Relaxed structures from a DFT study of Ta(C2H5)(CH3)3Cl adsorbed on Al-terminated Al3Ta(110)

They can include metastable forms and reference structures, such as a clean host or a free molecule. Learned potentials proposed many of the starting structures, and made any amorphous part.

A slab (Al66C5ClH14Ta19), relaxed in rev-vdW-DF2 with the first 48 atoms held:
105
Lattice="10.8783 0 0 -2.7196 12.8247 0 0 0 25" pbc="T T F"
Al 1.36 2.138 6
Al 4.079 2.138 6
Al 6.799 2.138 6
Al 9.518 2.138 6
Al -1.36 6.412 6
Al 1.36 6.412 6
Al 4.079 6.412 6
Al 6.799 6.412 6
Al -1.36 10.687 6
Al 1.36 10.687 6
Al 4.079 10.687 6
Al 6.799 10.687 6
Al 0 0 7.36
Ta 2.72 0 7.36
Al 5.439 0 7.36
Ta 8.159 0 7.36
Ta 0 4.275 7.36
Al 2.72 4.275 7.36
Ta 5.439 4.275 7.36
Al 8.159 4.275 7.36
Al 0 8.55 7.36
Ta 2.72 8.55 7.36
Al 5.439 8.55 7.36
Ta 8.159 8.55 7.36
Al 1.36 2.138 8.72
Al 4.079 2.138 8.72
Al 6.799 2.138 8.72
Al 9.518 2.138 8.72
Al -1.36 6.412 8.72
Al 1.36 6.412 8.72
Al 4.079 6.412 8.72
Al 6.799 6.412 8.72
Al -1.36 10.687 8.72
Al 1.36 10.687 8.72
Al 4.079 10.687 8.72
Al 6.799 10.687 8.72
Ta 0 0 10.079
Al 2.72 0 10.079
Ta 5.439 0 10.079
Al 8.159 0 10.079
Al 0 4.275 10.079
Ta 2.72 4.275 10.079
Al 5.439 4.275 10.079
Ta 8.159 4.275 10.079
Ta 0 8.55 10.079
Al 2.72 8.55 10.079
Ta 5.439 8.55 10.079
Al 8.159 8.55 10.079
Al 1.361 2.14 11.421
Al 4.08 2.13 11.389
Al 6.798 2.13 11.389
Al 9.518 2.143 11.427
Al -1.359 6.413 11.409
Al 1.359 6.411 11.411
Al 4.075 6.417 11.411
Al 6.802 6.419 11.411
Al -1.364 10.693 11.415
Al 1.365 10.686 11.412
Al 4.08 10.685 11.412
Al 6.797 10.692 11.412
Ta 2.725 0.002 12.778
Ta 8.156 0.015 12.766
Ta 5.438 4.272 12.777
Ta 2.718 8.538 12.774
Ta 8.153 8.553 12.772
Ta 0.001 4.27 12.935
Al -0.004 8.566 12.933
Al -0.001 0.024 13.003
Al 2.745 4.247 13.001
Al 8.132 4.263 13.009
Al 5.436 8.566 12.999
Al 2.723 12.788 12.979
Al 4.122 2.106 13.995
Al 6.776 2.109 13.997
Al 4.102 6.427 14.044
Al 6.773 6.434 14.043
Al 4.081 10.689 14.048
Al 6.798 10.697 14.05
Al 1.422 2.084 14.139
Al 9.491 2.126 14.142
Al 1.405 6.446 14.076
Al 9.456 6.462 14.071
Al -1.364 10.687 14.059
Al 1.361 10.68 14.058
Ta 0.094 4.019 15.804
H 9.454 0.987 15.971
Cl -0.075 6.857 16.04
H 1.047 1.015 16.279
C 1.385 2.066 16.326
C 9.466 2.061 16.269
H 2.929 4.179 16.278
H 2.481 2.079 16.411
H 8.428 2.343 16.502
H 7.502 4.363 16.576
H 2.228 5.768 16.642
C 2.033 4.684 16.671
H 8.074 6.04 16.678
H 10.007 2.025 17.218
C 8.092 5.064 17.192
H 1.033 2.429 17.311
C 9.524 4.576 17.415
H 1.96 4.422 17.747
H -0.789 5.354 17.961
H 9.494 3.711 18.099
H 7.547 5.199 18.142

A slab (Al66C5ClH14Ta19), relaxed in rev-vdW-DF2 with the first 48 atoms held:
105
Lattice="10.8783 0 0 -2.7196 12.8247 0 0 0 25" pbc="T T F"
Al 1.36 2.138 6
Al 4.079 2.138 6
Al 6.799 2.138 6
Al 9.518 2.138 6
Al -1.36 6.412 6
Al 1.36 6.412 6
Al 4.079 6.412 6
Al 6.799 6.412 6
Al -1.36 10.687 6
Al 1.36 10.687 6
Al 4.079 10.687 6
Al 6.799 10.687 6
Al 0 0 7.36
Ta 2.72 0 7.36
Al 5.439 0 7.36
Ta 8.159 0 7.36
Ta 0 4.275 7.36
Al 2.72 4.275 7.36
Ta 5.439 4.275 7.36
Al 8.159 4.275 7.36
Al 0 8.55 7.36
Ta 2.72 8.55 7.36
Al 5.439 8.55 7.36
Ta 8.159 8.55 7.36
Al 1.36 2.138 8.72
Al 4.079 2.138 8.72
Al 6.799 2.138 8.72
Al 9.518 2.138 8.72
Al -1.36 6.412 8.72
Al 1.36 6.412 8.72
Al 4.079 6.412 8.72
Al 6.799 6.412 8.72
Al -1.36 10.687 8.72
Al 1.36 10.687 8.72
Al 4.079 10.687 8.72
Al 6.799 10.687 8.72
Ta 0 0 10.079
Al 2.72 0 10.079
Ta 5.439 0 10.079
Al 8.159 0 10.079
Al 0 4.275 10.079
Ta 2.72 4.275 10.079
Al 5.439 4.275 10.079
Ta 8.159 4.275 10.079
Ta 0 8.55 10.079
Al 2.72 8.55 10.079
Ta 5.439 8.55 10.079
Al 8.159 8.55 10.079
Al 1.361 2.136 11.429
Al 4.084 2.136 11.416
Al 6.801 2.146 11.386
Al 9.522 2.146 11.392
Al -1.358 6.415 11.419
Al 1.36 6.412 11.424
Al 4.08 6.408 11.415
Al 6.802 6.415 11.411
Al -1.362 10.688 11.405
Al 1.364 10.691 11.441
Al 4.078 10.677 11.391
Al 6.797 10.678 11.387
Ta 0.007 4.252 12.802
Ta 5.451 4.261 12.766
Ta 2.723 8.559 12.783
Ta 8.157 8.57 12.78
Ta 5.433 12.823 12.761
Ta 2.754 0.009 12.906
Al 8.138 12.817 12.925
Al 2.715 4.249 13.003
Al 8.169 4.305 12.987
Al 5.441 8.518 12.989
Al -0.002 8.58 13.029
Al 2.755 12.816 12.995
Al 9.492 2.143 14.003
Al 6.846 2.162 13.995
Al 6.803 6.41 14.05
Al 4.109 10.66 14.003
Al 6.758 10.675 14.002
Al 4.137 2.228 14.125
Al -1.352 6.418 14.062
Al 1.363 6.416 14.069
Al 4.08 6.403 14.054
Al -1.436 10.699 14.093
Al 1.312 2.059 14.159
Al 1.38 10.642 14.197
Ta 3.04 0.113 15.64
H 5.766 1.021 16.09
H 3.107 3.324 16.149
H 3.043 12.115 16.085
C 3.759 2.437 16.211
H 0.191 1.062 16.283
C 1.206 1.481 16.333
H 4.798 2.78 16.345
H 0.51 9.675 16.322
C 1.143 10.577 16.288
Cl -1.626 11.383 16.368
C 5.189 0.154 16.459
H 1.14 2.575 16.483
H 2.189 10.302 16.497
H 3.513 1.944 17.166
H 0.824 11.162 17.169
H 1.615 1.125 17.307
C 5.268 0.162 17.995
H 6.32 0.125 18.329
H 4.832 1.071 18.439
H 2.045 12.124 18.459

A slab (Al66C5ClH14Ta19), relaxed in rev-vdW-DF2 with the first 48 atoms held:
105
Lattice="10.8783 0 0 -2.7196 12.8247 0 0 0 25" pbc="T T F"
Al 1.36 2.138 6
Al 4.079 2.138 6
Al 6.799 2.138 6
Al 9.518 2.138 6
Al -1.36 6.412 6
Al 1.36 6.412 6
Al 4.079 6.412 6
Al 6.799 6.412 6
Al -1.36 10.687 6
Al 1.36 10.687 6
Al 4.079 10.687 6
Al 6.799 10.687 6
Al 0 0 7.36
Ta 2.72 0 7.36
Al 5.439 0 7.36
Ta 8.159 0 7.36
Ta 0 4.275 7.36
Al 2.72 4.275 7.36
Ta 5.439 4.275 7.36
Al 8.159 4.275 7.36
Al 0 8.55 7.36
Ta 2.72 8.55 7.36
Al 5.439 8.55 7.36
Ta 8.159 8.55 7.36
Al 1.36 2.138 8.72
Al 4.079 2.138 8.72
Al 6.799 2.138 8.72
Al 9.518 2.138 8.72
Al -1.36 6.412 8.72
Al 1.36 6.412 8.72
Al 4.079 6.412 8.72
Al 6.799 6.412 8.72
Al -1.36 10.687 8.72
Al 1.36 10.687 8.72
Al 4.079 10.687 8.72
Al 6.799 10.687 8.72
Ta 0 0 10.079
Al 2.72 0 10.079
Ta 5.439 0 10.079
Al 8.159 0 10.079
Al 0 4.275 10.079
Ta 2.72 4.275 10.079
Al 5.439 4.275 10.079
Ta 8.159 4.275 10.079
Ta 0 8.55 10.079
Al 2.72 8.55 10.079
Ta 5.439 8.55 10.079
Al 8.159 8.55 10.079
Al 4.077 2.127 11.393
Al 6.8 2.132 11.379
Al 9.52 2.142 11.412
Al -1.352 6.411 11.443
Al 1.357 6.407 11.43
Al 4.078 6.418 11.369
Al 6.803 6.421 11.392
Al -1.358 10.686 11.42
Al 1.357 10.679 11.417
Al 4.079 10.687 11.415
Al 6.803 10.695 11.418
Al 1.355 2.142 11.456
Ta 2.72 0.009 12.791
Ta 8.153 0.027 12.779
Ta -0.005 4.274 12.806
Ta 5.438 4.272 12.764
Ta 2.724 8.521 12.781
Ta 8.163 8.531 12.793
Al 8.141 4.267 12.938
Al 2.731 4.276 12.963
Al 5.445 8.585 12.987
Al 2.716 12.794 12.985
Al 0.003 0.056 13.063
Al 0.005 8.505 13.052
Al 4.082 2.124 14.007
Al 6.752 2.124 13.994
Al 4.136 6.428 13.959
Al 6.784 6.425 14.006
Al 9.461 2.148 14.102
Al -1.363 10.689 14.058
Al 1.362 10.681 14.056
Al 4.081 10.687 14.055
Al 6.799 10.696 14.056
Al 1.358 2.203 14.236
Al 1.401 6.387 14.167
Al 9.511 6.378 14.213
Ta 0.045 4.402 15.683
H 2.412 6.642 15.931
H -1.547 7.314 15.956
H 1.676 1.291 16.08
C 1.365 2.329 16.349
Cl 8.966 2.858 16.286
C 1.851 5.753 16.311
C 9.526 6.295 16.39
H 2.651 5.017 16.504
H 7.469 5.526 16.511
H 2.252 2.757 16.839
H 0.588 2.14 17.098
H -0.538 6.569 17.076
C 8.259 5.928 17.172
H 1.487 6.133 17.275
H 7.839 6.803 17.694
H 8.462 5.152 17.92
C 0.168 4.307 18.001
H 1.204 4.103 18.314
H -0.462 3.505 18.417
H -0.134 5.246 18.491

A slab (Al66C5ClH14Ta19), relaxed in rev-vdW-DF2 with the first 48 atoms held:
105
Lattice="10.8783 0 0 -2.7196 12.8247 0 0 0 25" pbc="T T F"
Al 1.36 2.138 6
Al 4.079 2.138 6
Al 6.799 2.138 6
Al 9.518 2.138 6
Al -1.36 6.412 6
Al 1.36 6.412 6
Al 4.079 6.412 6
Al 6.799 6.412 6
Al -1.36 10.687 6
Al 1.36 10.687 6
Al 4.079 10.687 6
Al 6.799 10.687 6
Al 0 0 7.36
Ta 2.72 0 7.36
Al 5.439 0 7.36
Ta 8.159 0 7.36
Ta 0 4.275 7.36
Al 2.72 4.275 7.36
Ta 5.439 4.275 7.36
Al 8.159 4.275 7.36
Al 0 8.55 7.36
Ta 2.72 8.55 7.36
Al 5.439 8.55 7.36
Ta 8.159 8.55 7.36
Al 1.36 2.138 8.72
Al 4.079 2.138 8.72
Al 6.799 2.138 8.72
Al 9.518 2.138 8.72
Al -1.36 6.412 8.72
Al 1.36 6.412 8.72
Al 4.079 6.412 8.72
Al 6.799 6.412 8.72
Al -1.36 10.687 8.72
Al 1.36 10.687 8.72
Al 4.079 10.687 8.72
Al 6.799 10.687 8.72
Ta 0 0 10.079
Al 2.72 0 10.079
Ta 5.439 0 10.079
Al 8.159 0 10.079
Al 0 4.275 10.079
Ta 2.72 4.275 10.079
Al 5.439 4.275 10.079
Ta 8.159 4.275 10.079
Ta 0 8.55 10.079
Al 2.72 8.55 10.079
Ta 5.439 8.55 10.079
Al 8.159 8.55 10.079
Al 1.362 2.131 11.412
Al 4.079 2.136 11.409
Al 6.799 2.136 11.411
Al 9.515 2.131 11.411
Al -1.359 6.42 11.387
Al 1.36 6.42 11.388
Al 4.077 6.41 11.425
Al 6.8 6.41 11.426
Al -1.361 10.69 11.411
Al 1.355 10.688 11.411
Al 4.083 10.682 11.416
Al 6.8 10.684 11.414
Ta 2.716 0.008 12.77
Ta 8.159 0.002 12.778
Ta 0.001 4.277 12.777
Ta 2.715 8.544 12.776
Ta 8.162 8.537 12.77
Ta 5.439 4.28 12.929
Al 2.719 12.811 12.939
Al 2.693 4.294 13.001
Al 8.186 4.296 12.992
Al 5.439 8.525 13.005
Al -0.002 8.588 12.98
Al 8.158 12.81 12.999
Al 1.335 2.119 14.047
Al 9.543 2.12 14.044
Al -1.325 6.442 13.994
Al 1.323 6.444 13.993
Al -1.363 10.686 14.047
Al 4.022 2.089 14.079
Al 6.852 2.099 14.083
Al 1.359 10.694 14.057
Al 4.08 10.685 14.061
Al 6.796 10.679 14.052
Al 6.855 6.449 14.155
Al 4.029 6.453 14.153
Ta 5.439 4.477 15.714
Cl 5.402 1.689 16.062
C 4.081 6.513 16.275
C 6.819 6.461 16.298
H 6.529 7.526 16.284
H 4.41 7.567 16.262
H 3.148 2.86 16.425
H 8.26 4.384 16.354
H 7.912 6.402 16.404
H 2.987 6.495 16.387
H 7.643 2.748 16.616
H 2.696 4.535 16.579
C 3.533 3.843 16.747
C 7.371 3.813 16.658
H 4.457 6.112 17.231
H 6.434 6.079 17.26
H 7.201 4.027 17.735
C 3.846 3.749 18.253
H 4.64 3.016 18.466
H 4.167 4.713 18.685
H 2.958 3.435 18.827

A slab (Al66C5ClH14Ta19), relaxed in rev-vdW-DF2 with the first 48 atoms held:
105
Lattice="10.8783 0 0 -2.7196 12.8247 0 0 0 25" pbc="T T F"
Al 1.36 2.138 6
Al 4.079 2.138 6
Al 6.799 2.138 6
Al 9.518 2.138 6
Al -1.36 6.412 6
Al 1.36 6.412 6
Al 4.079 6.412 6
Al 6.799 6.412 6
Al -1.36 10.687 6
Al 1.36 10.687 6
Al 4.079 10.687 6
Al 6.799 10.687 6
Al 0 0 7.36
Ta 2.72 0 7.36
Al 5.439 0 7.36
Ta 8.159 0 7.36
Ta 0 4.275 7.36
Al 2.72 4.275 7.36
Ta 5.439 4.275 7.36
Al 8.159 4.275 7.36
Al 0 8.55 7.36
Ta 2.72 8.55 7.36
Al 5.439 8.55 7.36
Ta 8.159 8.55 7.36
Al 1.36 2.138 8.72
Al 4.079 2.138 8.72
Al 6.799 2.138 8.72
Al 9.518 2.138 8.72
Al -1.36 6.412 8.72
Al 1.36 6.412 8.72
Al 4.079 6.412 8.72
Al 6.799 6.412 8.72
Al -1.36 10.687 8.72
Al 1.36 10.687 8.72
Al 4.079 10.687 8.72
Al 6.799 10.687 8.72
Ta 0 0 10.079
Al 2.72 0 10.079
Ta 5.439 0 10.079
Al 8.159 0 10.079
Al 0 4.275 10.079
Ta 2.72 4.275 10.079
Al 5.439 4.275 10.079
Ta 8.159 4.275 10.079
Ta 0 8.55 10.079
Al 2.72 8.55 10.079
Ta 5.439 8.55 10.079
Al 8.159 8.55 10.079
Al 1.362 2.131 11.4
Al 4.081 2.133 11.431
Al 6.799 2.142 11.394
Al 9.52 2.142 11.411
Al -1.356 6.416 11.414
Al 1.36 6.417 11.419
Al 4.083 6.406 11.411
Al 6.802 6.41 11.41
Al -1.357 10.694 11.407
Al 1.361 10.695 11.442
Al 4.078 10.681 11.391
Al 6.799 10.681 11.384
Ta 8.159 0 12.768
Ta 0.005 4.276 12.79
Ta 5.454 4.257 12.765
Ta 2.727 8.559 12.784
Ta 8.157 8.567 12.767
Ta 2.738 0.01 12.902
Al 8.142 12.802 12.948
Al 2.723 4.266 12.985
Al 8.172 4.293 12.996
Al 5.443 8.516 12.979
Al 0.002 8.589 13.025
Al 2.747 12.798 13.027
Al 1.309 2.128 14.015
Al 6.835 2.159 14.008
Al 6.8 6.408 14.046
Al 4.116 10.656 14
Al 6.769 10.666 13.999
Al 9.508 2.135 14.05
Al -1.363 6.434 14.055
Al 1.363 6.422 14.059
Al 4.084 6.404 14.052
Al -1.405 10.691 14.083
Al 4.103 2.195 14.163
Al 1.405 10.656 14.202
Ta 3.242 0.058 15.818
H 4.228 3.347 15.857
C 3.634 2.482 16.236
H 3.337 12.264 16.183
H 0.745 9.702 16.341
Cl -1.598 11.136 16.273
H 5.857 1.183 16.383
C 1.308 10.651 16.364
C 5.352 0.214 16.517
H 2.652 2.914 16.47
H 2.367 10.437 16.564
H -0.039 0.724 16.943
H 0.727 2.325 17.002
H 4.158 2.24 17.166
H 0.923 11.137 17.288
C 0.673 1.345 17.508
H 5.224 0.082 17.613
C 2.048 0.677 17.617
H 2.709 1.321 18.222
H -0.786 12.57 18.201
H 0.229 1.531 18.501
